Relaxed point defects in AgGaCdTe3 (C2221)

Each is one defect in a periodic cell, named by the atoms that it adds and removes. Nearby atoms may have rearranged, and its site needn't be the most stable one. Unless it was free, the lattice is the bulk crystal's, which may come from another functional.

One Te vacancy (Ag8Cd8Ga8Te23, charge +2), relaxed in r2SCAN:
47
Lattice="3.2451 9.3435 6.3617 3.2451 -9.3435 6.3617 12.9806 0 0" pbc="T T T"
Te 1.797 0.034 0.037
Ag 12.602 1.146 1.178
Ag 6.621 1.553 1.543
Ga 3.234 -1.558 1.589
Ga 9.742 -1.474 1.641
Te 1.616 -3.014 3.034
Te 8.117 -2.972 3.081
Te 4.814 0.026 3.058
Te 11.275 -0.013 3.237
Te 8.156 2.991 3.31
Cd 3.23 -4.598 4.7
Cd 6.533 4.784 4.721
Cd 9.748 -4.543 4.75
Ag 12.99 -1.581 4.78
Ag 6.466 -1.457 4.768
Ga 9.727 1.486 4.778
Ga 3.695 1.038 5.121
Cd 12.537 5.139 5.098
Te 8.141 -6.388 6.231
Te 14.506 -6.303 6.168
Te 4.861 3.022 6.249
Te 11.37 2.934 6.265
Te 11.479 9.299 6.345
Te 4.749 -2.951 6.423
Te 14.717 -0.067 6.379
Te 8.218 0.013 6.372
Te 11.301 -2.97 6.497
Te 8.095 6.313 6.489
Te 14.583 6.359 6.498
Cd 6.848 -4.342 7.501
Cd 12.906 -4.806 7.902
Ga 9.746 -1.444 7.98
Ag 6.505 1.527 7.961
Ag 13.025 1.49 7.973
Cd 16.17 4.526 7.973
Cd 9.763 4.55 7.97
Ga 16.245 -1.493 8.05
Te 14.54 -2.989 9.358
Te 8.129 -2.913 9.491
Te 11.279 0.013 9.553
Te 17.76 0.02 9.559
Te 8.152 2.989 9.659
Te 14.593 2.982 9.66
Ga 9.747 1.501 11.107
Ga 16.184 1.476 11.112
Ag 12.953 -1.536 11.15
Ag 6.479 -1.42 11.22

One Te vacancy (Ag8Cd8Ga8Te23, charge -2), relaxed in r2SCAN:
47
Lattice="3.2451 9.3435 6.3617 3.2451 -9.3435 6.3617 12.9806 0 0" pbc="T T T"
Ga 2.765 -0.969 1.204
Ga 9.712 -1.501 1.587
Ag 6.438 1.56 1.636
Ag 12.721 1.757 1.874
Te 1.708 -2.967 3.062
Te 8.176 -3.048 3.055
Te 4.774 -0.084 3.15
Te 11.264 -0.095 3.248
Te 1.78 2.956 3.234
Te 8.189 2.983 3.298
Cd 3.333 -4.592 4.596
Ga 3.407 1.427 4.734
Cd 13.066 4.7 4.721
Ag 13.053 -1.635 4.812
Ag 6.534 -1.522 4.76
Ga 9.758 1.473 4.798
Cd 9.691 -4.645 4.862
Cd 6.653 4.821 4.86
Te 8.034 -6.438 6.216
Te 14.641 -6.371 6.19
Te 11.348 3.02 6.232
Te 4.852 3.06 6.229
Te 14.75 0.027 6.32
Te 8.254 -0.019 6.387
Te 11.438 9.328 6.367
Te 4.87 -3.028 6.466
Te 11.347 -3.034 6.506
Te 14.6 6.296 6.538
Te 8.054 6.542 6.504
Cd 13.052 -4.791 7.946
Cd 6.652 -4.734 7.91
Ga 16.261 -1.481 7.885
Ag 12.992 1.502 7.929
Ag 6.587 1.669 7.916
Cd 9.622 4.666 7.855
Ga 9.862 -1.422 8.001
Cd 16.322 4.568 8.107
Te 14.716 -3.001 9.41
Te 8.245 -2.956 9.483
Te 17.754 0.08 9.458
Te 11.258 0.081 9.561
Te 8.268 3.009 9.632
Te 14.626 2.966 9.691
Ag 6.156 -1.828 10.831
Ag 12.965 -1.547 11.03
Ga 16.217 1.45 11.159
Ga 9.265 1.033 11.502

One Te vacancy (Ag8Cd8Ga8Te23, charge +1, atomic moments summing to 0.6 μB), relaxed in r2SCAN:
47
Lattice="3.2451 9.3435 6.3617 3.2451 -9.3435 6.3617 12.9806 0 0" pbc="T T T"
Ag 12.613 1.119 1.158
Ag 6.643 1.533 1.479
Ga 3.302 -1.542 1.582
Ga 9.715 -1.461 1.645
Te 4.704 0.175 2.938
Te 1.643 -2.937 3.065
Te 8.057 -2.914 3.114
Te 11.277 -0.015 3.237
Te 8.137 2.98 3.291
Cd 3.243 -4.593 4.665
Cd 9.72 -4.514 4.735
Ag 6.289 -1.303 4.731
Ga 9.722 1.494 4.762
Cd 6.532 4.774 4.754
Ag 13.019 -1.515 4.856
Cd 12.562 5.078 5.159
Ga 4.293 0.548 5.578
Te 8.124 -6.388 6.196
Te 14.525 -6.302 6.16
Te 4.759 3.134 6.156
Te 11.362 2.894 6.311
Te 4.718 -2.968 6.447
Te 8.205 0.021 6.351
Te 14.762 -0.019 6.406
Te 5.03 9.326 6.355
Te 11.292 -2.964 6.493
Te 8.125 6.306 6.467
Te 14.574 6.363 6.538
Cd 6.846 -4.347 7.494
Ag 6.379 1.59 7.819
Cd 12.892 -4.822 7.887
Ga 9.733 -1.431 7.973
Ag 13.07 1.474 8.016
Cd 9.755 4.554 7.993
Cd 16.257 4.574 8.013
Ga 16.125 -1.508 8.059
Te 14.54 -3.079 9.413
Te 8.136 -2.919 9.478
Te 17.737 0.009 9.511
Te 11.267 0.021 9.555
Te 8.1 2.947 9.606
Te 14.616 3.035 9.663
Ag 12.951 -1.538 11.12
Ga 9.701 1.5 11.092
Ga 16.208 1.489 11.083
Ag 6.426 -1.434 11.183
Te 14.745 -0.043 12.658

One Ga vacancy (Ag8Cd8Ga7Te24, charge -3), relaxed in r2SCAN:
47
Lattice="3.2451 9.3435 6.3617 3.2451 -9.3435 6.3617 12.9806 0 0" pbc="T T T"
Te 1.722 -0.003 0.002
Ga 9.754 -1.483 1.548
Ga 3.229 -1.485 1.635
Ag 6.488 1.45 1.582
Ag 12.985 1.596 1.585
Te 1.652 -3.022 3.097
Te 8.162 -2.982 3.057
Te 4.734 0.01 3.206
Te 11.259 0.002 3.176
Te 1.675 3.1 3.25
Te 8.104 2.956 3.32
Cd 9.786 -4.587 4.747
Cd 12.837 4.831 4.664
Ag 6.425 -1.64 4.812
Ag 13.026 -1.408 4.834
Ga 3.066 1.461 4.785
Ga 9.722 1.464 4.8
Cd 6.44 4.753 4.791
Cd 3.388 -4.507 4.878
Te 8.114 -6.38 6.218
Te 4.807 2.952 6.227
Te 14.549 -6.241 6.292
Te 11.34 2.969 6.262
Te 14.849 -0.104 6.402
Te 8.181 -0.013 6.373
Te 14.568 6.317 6.448
Te 11.345 -3.007 6.497
Te 8.061 6.355 6.485
Te 4.755 -2.869 6.589
Cd 6.43 -4.682 7.744
Ag 13.1 1.436 7.848
Ga 9.736 -1.498 7.954
Cd 9.738 4.576 7.951
Cd 16.227 4.555 7.952
Ag 6.377 1.444 8.054
Cd 13.037 -4.684 8.165
Te 14.708 -2.872 9.322
Te 8.126 -3.004 9.411
Te 17.607 -0.093 9.501
Te 11.286 -0.012 9.535
Te 8.13 2.977 9.642
Te 14.664 2.955 9.675
Ag 13.042 -1.635 11.097
Ag 6.433 -1.412 11.074
Ga 9.743 1.467 11.106
Ga 16.406 1.465 11.118
Te 14.743 0.011 12.694

One Ga vacancy (Ag8Cd8Ga7Te24, charge -2, atomic moments summing to 0.7 μB), relaxed in r2SCAN:
47
Lattice="3.2451 9.3435 6.3617 3.2451 -9.3435 6.3617 12.9806 0 0" pbc="T T T"
Ga 3.237 -1.489 1.609
Ga 9.744 -1.487 1.57
Ag 6.489 1.473 1.583
Ag 12.985 1.581 1.586
Te 1.662 -3.018 3.08
Te 8.146 -3 3.077
Te 4.73 0.015 3.198
Te 11.261 -0.005 3.181
Te 8.129 2.975 3.304
Te 14.637 3.09 3.258
Cd 12.852 4.82 4.693
Cd 9.791 -4.599 4.758
Ag 6.414 -1.597 4.797
Ag 13.042 -1.416 4.824
Ga 3.077 1.476 4.788
Ga 9.719 1.461 4.789
Cd 6.434 4.742 4.783
Cd 3.371 -4.523 4.851
Te 8.088 -6.361 6.24
Te 4.81 2.947 6.238
Te 14.564 -6.252 6.288
Te 11.338 2.955 6.26
Te 14.861 -0.105 6.391
Te 8.175 -0.015 6.38
Te 4.964 9.335 6.356
Te 11.355 -3.003 6.492
Te 8.08 6.34 6.465
Te 14.559 6.323 6.462
Te 4.704 -2.852 6.583
Cd 6.394 -4.668 7.779
Ag 13.099 1.434 7.843
Ga 9.735 -1.508 7.953
Cd 9.736 4.565 7.953
Cd 16.223 4.559 7.953
Cd 13.066 -4.671 8.133
Ag 6.379 1.439 8.061
Te 14.762 -2.859 9.322
Te 8.116 -3.003 9.413
Te 17.596 -0.099 9.511
Te 11.297 -0.018 9.525
Te 8.134 2.96 9.649
Te 14.659 2.947 9.668
Ag 13.057 -1.601 11.106
Ag 6.421 -1.42 11.079
Ga 9.751 1.461 11.117
Ga 16.398 1.476 11.116
Te 14.743 0.015 12.702

One interstitial Te atom (Ag8Cd8Ga8Te25, charge -2), relaxed in r2SCAN:
49
Lattice="3.2451 9.3435 6.3617 3.2451 -9.3435 6.3617 12.9806 0 0" pbc="T T T"
Te 1.496 0.162 0.14
Ga 2.848 -1.376 1.814
Ag 12.686 1.592 1.776
Ag 6.613 1.73 1.768
Te 8.184 -3.052 3.093
Te 10.972 -0.072 3.068
Te 4.659 0.173 3.145
Te 14.586 3.052 3.223
Te 14.328 -2.852 3.433
Te 8.27 3.189 3.489
Ag 6.611 -1.261 4.49
Cd 3.288 -4.478 4.687
Cd 9.831 -4.515 4.845
Ga 9.914 1.439 4.833
Ga 3.269 1.701 4.756
Ag 12.727 -1.085 4.9
Cd 6.613 5.034 4.957
Cd 12.964 4.353 5.08
Te 10.52 5.672 5.591
Te 14.584 -6.19 6.242
Te 5.139 -2.917 6.157
Te 11.463 -9.143 6.307
Te 8.116 -6.302 6.308
Te 14.811 0.171 6.327
Te 4.821 3.2 6.268
Te 8.188 0.08 6.361
Te 14.617 6.322 6.384
Te 11.306 -2.839 6.578
Te 11.642 2.249 6.631
Te 7.719 6.356 7.132
Ga 12.213 7.102 7.076
Ga 16.528 -1.351 7.54
Cd 6.446 -4.677 7.934
Ag 6.495 1.663 7.895
Cd 13.025 -4.575 8.03
Ga 9.609 -1.432 8.005
Cd 10.054 4.221 8.028
Cd 16.214 4.704 8.081
Ag 13.137 0.879 8.577
Te 15.171 -2.963 8.952
Te 8.099 -3.006 9.484
Te 4.837 0.083 9.457
Te 8.195 2.953 9.71
Te 14.631 2.995 9.69
Te 11.066 -0.377 9.973
Ag 13.705 -1.189 10.459
Ag 6.497 -1.416 11.114
Ga 16.352 1.567 11.112
Ga 9.689 1.47 11.316

One interstitial Te atom (Ag8Cd8Ga8Te25, charge -1, atomic moments summing to 0.6 μB), loosely relaxed in r2SCAN:
49
Lattice="3.2451 9.3435 6.3617 3.2451 -9.3435 6.3617 12.9806 0 0" pbc="T T T"
Te 1.597 0.109 0.116
Ga 2.997 -1.353 1.78
Ag 12.772 1.529 1.762
Ag 6.581 1.714 1.754
Te 11.01 -0.082 3.059
Te 8.211 -3.034 3.157
Te 4.718 0.122 3.172
Te 14.374 -2.837 3.322
Te 14.591 3.018 3.27
Te 8.274 3.124 3.465
Ag 6.594 -1.328 4.608
Cd 3.29 -4.44 4.692
Cd 9.881 -4.538 4.845
Ag 12.748 -1.179 4.847
Ga 9.942 1.43 4.809
Ga 3.213 1.592 4.787
Cd 6.52 4.887 4.81
Cd 12.877 4.624 4.887
Te 10.181 6.015 5.801
Te 4.78 3.103 6.244
Te 11.505 -9.042 6.307
Te 8.143 -6.311 6.282
Te 14.669 -6.194 6.263
Te 5.105 -2.957 6.277
Te 14.797 0.018 6.369
Te 8.23 0.089 6.359
Te 11.691 2.501 6.448
Te 14.544 6.372 6.38
Te 11.345 -2.879 6.58
Ga 12.17 7.213 7.149
Te 7.464 5.902 7.255
Ga 16.536 -1.415 7.708
Ag 6.523 1.66 7.887
Cd 6.48 -4.773 7.969
Cd 13.009 -4.668 8.009
Ga 9.631 -1.46 7.968
Cd 16.2 4.712 7.989
Cd 10.172 4.199 8.129
Ag 13.12 1.038 8.413
Te 15.033 -2.982 9.114
Te 8.093 -2.989 9.465
Te 4.879 0.096 9.49
Te 8.199 2.967 9.721
Te 14.684 3.019 9.664
Te 11.085 -0.241 9.824
Ag 13.665 -0.995 10.471
Ag 6.509 -1.429 11.14
Ga 16.406 1.623 11.112
Ga 9.71 1.496 11.285

One interstitial Ag atom (Ag9Cd8Ga8Te24, charge +1), relaxed in r2SCAN:
49
Lattice="3.2451 9.3435 6.3617 3.2451 -9.3435 6.3617 12.9806 0 0" pbc="T T T"
Te 1.718 0.007 0.008
Te 8.186 -0.005 0.006
Ga 3.248 -1.475 1.589
Ga 9.738 -1.429 1.589
Ag 6.473 1.547 1.582
Ag 13 1.546 1.598
Te 1.661 -2.955 3.085
Te 8.125 -2.964 3.076
Te 4.772 0.005 3.173
Te 11.285 -0.005 3.177
Te 8.135 2.983 3.287
Te 14.657 2.987 3.306
Ga 9.663 1.389 4.711
Cd 12.977 4.769 4.692
Cd 3.24 -4.59 4.75
Cd 9.742 -4.58 4.845
Ag 6.396 -1.492 4.842
Ag 13.006 -1.488 4.803
Ga 3.253 1.47 4.784
Cd 6.502 4.752 4.783
Te 8.062 -6.363 6.231
Te 4.851 2.98 6.247
Te 11.243 3.003 6.158
Te 14.589 -6.361 6.252
Te 8.2 -0.041 6.363
Te 14.693 0.046 6.394
Te 4.797 -3.022 6.498
Te 11.361 -2.984 6.48
Te 8.077 6.387 6.451
Te 14.594 6.377 6.462
Cd 6.491 -4.769 7.947
Ga 9.768 -1.487 7.948
Ag 6.488 1.511 7.948
Ag 12.984 1.673 7.948
Cd 9.651 4.58 7.924
Cd 12.983 -4.787 7.95
Ga 16.199 -1.485 7.951
Ag 12.99 4.522 7.956
Cd 16.313 4.577 7.978
Te 8.19 -3.026 9.398
Te 14.604 -2.98 9.418
Te 11.273 0.046 9.504
Te 17.765 -0.043 9.543
Te 8.13 2.977 9.649
Te 14.725 2.997 9.746
Ag 6.594 -1.498 11.056
Ag 12.957 -1.489 11.097
Ga 9.727 1.465 11.115
Ga 16.304 1.385 11.199

One interstitial Cd atom (Ag8Cd9Ga8Te24, charge +2), relaxed in r2SCAN:
49
Lattice="3.2451 9.3435 6.3617 3.2451 -9.3435 6.3617 12.9806 0 0" pbc="T T T"
Ga 3.239 -1.445 1.578
Ga 9.724 -1.383 1.572
Ag 6.477 1.565 1.568
Ag 12.992 1.562 1.576
Te 8.122 -2.977 3.064
Te 1.666 -2.909 3.093
Te 4.773 0.026 3.157
Te 11.291 0.005 3.16
Te 1.684 2.984 3.279
Te 8.129 2.988 3.286
Cd 12.956 4.777 4.561
Cd 3.224 -4.584 4.73
Ga 9.632 1.36 4.678
Ag 13.001 -1.459 4.807
Ga 3.252 1.481 4.778
Cd 6.493 4.764 4.772
Cd 9.732 -4.558 4.949
Ag 6.332 -1.453 4.872
Te 11.211 3.052 6.128
Te 8.034 -6.364 6.232
Te 14.574 -6.36 6.227
Te 4.865 2.975 6.234
Te 8.193 -0.057 6.346
Te 4.948 -9.323 6.352
Te 14.682 0.077 6.387
Te 8.049 6.431 6.418
Te 14.563 6.358 6.443
Te 4.767 -3.025 6.49
Te 11.382 -2.955 6.492
Cd 12.971 -4.804 7.935
Cd 6.483 -4.745 7.938
Ga 9.771 -1.476 7.947
Ga 16.173 -1.481 7.929
Ag 6.479 1.489 7.934
Ag 12.988 1.704 7.942
Cd 9.536 4.6 7.896
Cd 12.968 4.509 7.95
Cd 16.411 4.606 7.969
Te 8.191 -3.017 9.384
Te 14.557 -2.955 9.382
Te 17.751 -0.058 9.527
Te 11.264 0.084 9.484
Te 8.094 2.973 9.634
Te 14.743 3.063 9.75
Ag 6.61 -1.47 11.023
Ag 12.933 -1.46 11.064
Ga 9.708 1.481 11.093
Ga 16.318 1.358 11.196
Te 14.652 0.005 12.703

One interstitial Ga atom (Ag8Cd8Ga9Te24, charge +3), relaxed in r2SCAN:
49
Lattice="3.2451 9.3435 6.3617 3.2451 -9.3435 6.3617 12.9806 0 0" pbc="T T T"
Ga 3.24 -1.43 1.583
Ga 9.73 -1.372 1.57
Ag 6.485 1.571 1.576
Ag 12.983 1.572 1.564
Te 8.207 -3.121 2.992
Te 1.682 -2.879 3.123
Te 4.787 0.025 3.164
Te 11.31 -0.006 3.157
Te 1.702 2.973 3.258
Te 8.146 2.981 3.315
Cd 12.951 4.763 4.471
Cd 3.229 -4.585 4.745
Ga 9.636 1.326 4.672
Ag 6.375 -1.481 4.823
Ag 13.007 -1.446 4.839
Ga 3.251 1.482 4.789
Cd 6.486 4.769 4.773
Cd 9.736 -4.571 5.033
Te 11.19 3.136 6.13
Te 14.548 -6.37 6.204
Te 4.891 2.949 6.235
Te 8.015 -6.376 6.255
Te 8.207 -0.095 6.331
Te 4.936 -9.328 6.352
Te 14.649 0.136 6.418
Te 8.038 6.464 6.4
Te 4.772 -2.998 6.471
Te 11.396 -2.946 6.516
Te 14.496 6.226 6.51
Cd 12.97 -4.824 7.937
Cd 6.486 -4.706 7.94
Ga 16.154 -1.467 7.909
Ag 6.477 1.429 7.932
Ag 12.982 1.886 7.938
Ga 12.966 4.484 7.922
Cd 9.423 4.592 7.894
Ga 9.795 -1.463 7.965
Cd 16.515 4.606 7.983
Te 8.193 -2.988 9.402
Te 14.544 -2.946 9.357
Te 17.739 -0.097 9.545
Te 11.302 0.139 9.454
Te 8.061 2.939 9.642
Te 14.749 3.146 9.74
Ag 12.931 -1.45 11.037
Ag 6.577 -1.494 11.064
Ga 9.71 1.474 11.085
Ga 16.298 1.338 11.189
Te 14.637 -0.007 12.708

Te in place of one Ag atom (Ag7Cd8Ga8Te25, charge +3), loosely relaxed in r2SCAN:
48
Lattice="3.2451 9.3435 6.3617 3.2451 -9.3435 6.3617 12.9806 0 0" pbc="T T T"
Ga 9.696 -1.563 1.492
Ag 6.492 1.522 1.586
Te 12.993 1.539 1.585
Ga 3.291 -1.568 1.687
Te 1.619 -3.019 3.077
Te 8.146 -2.963 3.073
Te 4.795 -0.013 3.17
Te 11.179 -0.1 3.299
Te 8.124 2.987 3.288
Te 1.803 3.068 3.425
Cd 3.352 -4.534 4.704
Cd 9.724 -4.559 4.777
Ag 6.491 -1.511 4.787
Ag 13.024 -1.549 4.831
Cd 6.504 4.783 4.755
Cd 12.882 4.799 4.823
Ga 3.321 1.344 4.854
Ga 9.681 1.589 4.853
Te 14.437 -6.275 6.106
Te 8.103 -6.357 6.248
Te 4.834 2.998 6.208
Te 8.219 -0.004 6.343
Te 11.346 2.983 6.302
Te 14.7 -0.019 6.408
Te 11.433 9.332 6.368
Te 4.85 -2.996 6.474
Te 11.316 -2.981 6.482
Te 14.599 6.314 6.467
Te 8.082 6.374 6.463
Cd 6.566 -4.702 7.883
Ag 6.469 1.522 7.905
Cd 9.744 4.623 7.946
Cd 12.925 -4.713 8.021
Ga 9.744 -1.455 7.955
Ga 16.229 -1.528 7.951
Ag 13.017 1.526 7.985
Cd 16.231 4.523 7.951
Te 8.156 -2.962 9.432
Te 14.627 -2.993 9.43
Te 17.756 -0.013 9.49
Te 11.267 0.007 9.555
Te 8.131 2.992 9.59
Te 14.642 3.002 9.693
Ga 16.153 1.346 11.048
Ga 9.79 1.594 11.043
Ag 6.42 -1.55 11.081
Ag 12.981 -1.512 11.117
Te 8.298 -0.104 12.596

Te in place of one Ag atom (Ag7Cd8Ga8Te25, charge +1), loosely relaxed in r2SCAN:
48
Lattice="3.2451 9.3435 6.3617 3.2451 -9.3435 6.3617 12.9806 0 0" pbc="T T T"
Ag 6.536 1.511 1.576
Ga 3.306 -1.558 1.714
Ga 9.674 -1.51 1.661
Te 1.59 -2.955 3.093
Te 8.084 -3.044 3.083
Te 11.138 0.099 3.106
Te 4.819 -0.002 3.196
Te 8.077 2.98 3.341
Te 1.977 3.191 3.528
Cd 3.23 -4.567 4.747
Ag 12.81 -1.424 4.674
Cd 9.728 -4.572 4.769
Ag 6.486 -1.557 4.807
Ga 9.639 1.396 4.785
Cd 6.441 4.746 4.797
Cd 12.871 4.751 4.837
Ga 3.354 1.369 4.905
Te 14.397 -6.318 6.113
Te 11.273 2.919 6.224
Te 8.121 -6.367 6.258
Te 14.682 -0.078 6.325
Te 4.877 2.956 6.345
Te 8.16 -0.036 6.423
Te 11.391 9.255 6.36
Te 4.804 -3.019 6.489
Te 11.326 -2.986 6.465
Te 8.059 6.326 6.498
Te 14.512 6.313 6.53
Te 3.926 -7.282 7.54
Cd 6.627 -4.643 7.887
Ag 13.051 1.548 7.859
Cd 9.731 4.527 7.931
Cd 12.887 -4.791 7.998
Ga 9.771 -1.462 7.952
Ga 16.186 -1.533 7.957
Ag 6.494 1.48 8.042
Cd 16.219 4.564 7.969
Te 14.602 -3.052 9.419
Te 8.178 -2.902 9.483
Te 11.355 0.018 9.47
Te 17.686 -0.037 9.541
Te 14.6 2.984 9.648
Te 8.143 2.985 9.673
Ga 9.866 1.53 11.019
Ag 12.93 -1.578 11.106
Ga 16.091 1.366 11.094
Ag 6.363 -1.564 11.161
Te 8.38 -0.098 12.57

Te in place of one Ag atom (Ag7Cd8Ga8Te25, charge +2, atomic moments summing to 0.6 μB), loosely relaxed in r2SCAN:
48
Lattice="3.2451 9.3435 6.3617 3.2451 -9.3435 6.3617 12.9806 0 0" pbc="T T T"
Te 13.436 1.909 1.303
Ga 9.705 -1.505 1.556
Ag 6.505 1.508 1.568
Ga 3.314 -1.57 1.724
Te 1.605 -2.99 3.084
Te 8.129 -2.976 3.069
Te 4.823 -0.014 3.201
Te 11.211 -0.004 3.197
Te 8.09 2.984 3.296
Te 1.911 3.113 3.537
Cd 3.242 -4.584 4.74
Cd 9.709 -4.568 4.763
Ag 6.471 -1.574 4.819
Ag 12.938 -1.489 4.773
Ga 9.666 1.492 4.78
Cd 6.472 4.761 4.781
Cd 12.868 4.767 4.844
Ga 3.367 1.347 4.918
Te 14.345 -6.294 6.084
Te 8.098 -6.353 6.267
Te 11.291 2.945 6.257
Te 4.879 2.979 6.306
Te 11.402 9.292 6.344
Te 14.707 -0.06 6.387
Te 8.186 -0.023 6.357
Te 4.812 -3.053 6.492
Te 11.299 -2.971 6.459
Te 8.069 6.347 6.488
Te 14.556 6.316 6.491
Cd 6.592 -4.681 7.937
Ga 9.745 -1.445 7.948
Ag 13.017 1.533 7.902
Cd 12.887 -4.741 7.99
Ga 16.219 -1.549 7.97
Ag 6.518 1.5 7.981
Cd 16.222 4.549 7.956
Cd 9.744 4.581 7.951
Te 14.612 -3.041 9.425
Te 8.172 -2.916 9.471
Te 11.311 0.011 9.507
Te 17.717 -0.01 9.512
Te 14.585 3.005 9.633
Te 8.143 2.994 9.652
Ga 16.085 1.374 11.041
Ga 9.835 1.555 11.037
Ag 12.948 -1.564 11.102
Ag 6.377 -1.545 11.12
Te 8.351 -0.118 12.589

Ag in place of one Te atom (Ag9Cd8Ga8Te23, charge +1), relaxed in r2SCAN:
48
Lattice="3.2451 9.3435 6.3617 3.2451 -9.3435 6.3617 12.9806 0 0" pbc="T T T"
Ga 3.157 -1.428 1.531
Ga 9.731 -1.476 1.574
Ag 6.449 1.486 1.617
Ag 12.86 1.575 1.657
Te 1.626 -3.002 3.046
Te 8.171 -3.006 3.061
Te 4.744 -0.076 3.178
Te 11.28 -0.063 3.202
Te 1.7 2.93 3.214
Te 8.158 2.974 3.261
Cd 3.295 -4.548 4.739
Cd 13.05 4.745 4.71
Cd 9.732 -4.593 4.798
Ag 12.989 -1.597 4.808
Ag 6.544 -1.541 4.786
Ga 3.253 1.424 4.76
Ga 9.758 1.498 4.751
Cd 6.53 4.743 4.765
Te 14.625 -6.371 6.195
Te 4.831 2.98 6.201
Te 11.351 3.017 6.218
Te 8.057 -6.375 6.275
Te 8.239 0.032 6.355
Te 14.685 -0.013 6.365
Te 11.447 9.342 6.361
Te 4.857 -2.977 6.484
Te 11.327 -3.026 6.519
Te 14.605 6.348 6.496
Te 8.046 6.382 6.468
Ga 16.234 -1.479 7.949
Ag 6.528 1.602 7.928
Ag 12.991 1.564 7.931
Cd 9.757 4.617 7.913
Cd 13.041 -4.79 7.961
Cd 6.548 -4.703 7.979
Ga 9.772 -1.431 7.958
Cd 16.246 4.531 7.956
Te 14.654 -2.983 9.437
Te 8.191 -2.914 9.491
Te 17.758 0.069 9.496
Te 11.258 0.057 9.572
Te 8.177 3.008 9.655
Te 14.627 2.991 9.679
Ag 6.347 -1.589 11.04
Ag 12.962 -1.517 11.116
Ga 16.217 1.464 11.135
Ga 9.679 1.449 11.195
Ag 8.147 0.003 12.713

Ag in place of one Te atom (Ag9Cd8Ga8Te23, charge +3), relaxed in r2SCAN:
48
Lattice="3.2451 9.3435 6.3617 3.2451 -9.3435 6.3617 12.9806 0 0" pbc="T T T"
Ag 12.674 1.202 1.171
Ga 9.723 -1.543 1.529
Ag 6.68 1.585 1.479
Ga 3.259 -1.534 1.559
Te 1.648 -3.005 2.99
Te 4.857 0.065 2.975
Te 8.167 -2.914 3.138
Te 11.189 0.071 3.144
Te 8.123 3.073 3.25
Ag 12.937 -1.613 4.642
Cd 3.22 -4.556 4.722
Cd 9.797 -4.562 4.742
Ga 9.619 1.553 4.742
Cd 6.52 4.836 4.697
Ag 6.421 -1.373 4.753
Ga 3.824 1.022 5.091
Cd 12.532 5.136 5.093
Ag 12.81 1.12 5.205
Te 8.171 -6.374 6.211
Te 14.525 -6.279 6.167
Te 4.902 3.043 6.221
Te 14.918 -0.215 6.343
Te 11.217 3.036 6.326
Te 5.073 -9.288 6.383
Te 4.803 -2.952 6.426
Te 8.218 0.027 6.356
Te 11.331 -2.937 6.462
Te 8.113 6.344 6.454
Te 14.62 6.328 6.454
Cd 6.905 -4.336 7.508
Cd 12.938 -4.765 7.868
Ag 13.144 1.464 7.93
Ag 6.542 1.568 7.923
Ga 9.775 -1.416 7.955
Cd 16.216 4.515 7.955
Ga 16.39 -1.589 8.185
Cd 9.642 4.731 8.173
Te 14.544 -2.967 9.373
Te 8.144 -2.853 9.473
Te 11.308 0.061 9.504
Te 17.837 0.068 9.563
Te 14.638 2.983 9.636
Te 8.125 2.99 9.695
Ag 12.934 -1.482 11.123
Ga 9.783 1.522 11.093
Ga 16.23 1.493 11.101
Ag 6.501 -1.392 11.238
Te 14.747 -0.035 12.662

Ag in place of one Te atom (Ag9Cd8Ga8Te23, charge -1), relaxed in r2SCAN:
48
Lattice="3.2451 9.3435 6.3617 3.2451 -9.3435 6.3617 12.9806 0 0" pbc="T T T"
Te 8.202 -0.014 0.013
Ga 9.756 -1.478 1.593
Ag 6.371 1.517 1.584
Ga 2.776 -1.365 1.68
Ag 12.985 1.491 1.743
Te 8.207 -3.015 3.058
Te 4.731 -0.101 3.183
Te 11.287 -0.068 3.246
Te 1.765 2.964 3.231
Te 14.605 -3.162 3.297
Te 8.14 2.956 3.27
Cd 13.099 4.763 4.707
Cd 3.364 -4.705 4.807
Ag 6.523 -1.54 4.762
Ga 3.351 1.452 4.751
Ga 9.754 1.492 4.773
Cd 6.637 4.808 4.836
Cd 9.698 -4.645 4.851
Ag 12.988 -1.579 4.873
Te 7.976 -6.438 6.151
Te 4.848 3.051 6.214
Te 11.361 3.059 6.183
Te 14.667 -6.485 6.285
Te 14.738 0.036 6.345
Te 8.258 -0.023 6.358
Te 11.337 -3.07 6.537
Te 4.88 -3.012 6.51
Te 14.652 6.366 6.509
Te 7.96 6.579 6.513
Cd 9.737 4.805 7.741
Cd 6.648 -4.745 7.924
Ga 16.243 -1.476 7.922
Ag 6.533 1.587 7.882
Ag 12.988 1.561 7.899
Cd 13.068 -4.823 7.967
Ga 9.821 -1.452 7.978
Cd 16.27 4.549 8.04
Te 14.665 -2.974 9.44
Te 8.202 3.178 9.409
Te 8.231 -2.954 9.483
Te 11.243 0.109 9.496
Te 17.763 0.062 9.487
Te 14.627 2.966 9.696
Ag 6.389 -1.592 10.993
Ga 9.333 1.392 11.03
Ag 12.915 -1.475 11.058
Ga 16.227 1.449 11.153
Ag 8.147 -0.008 12.676
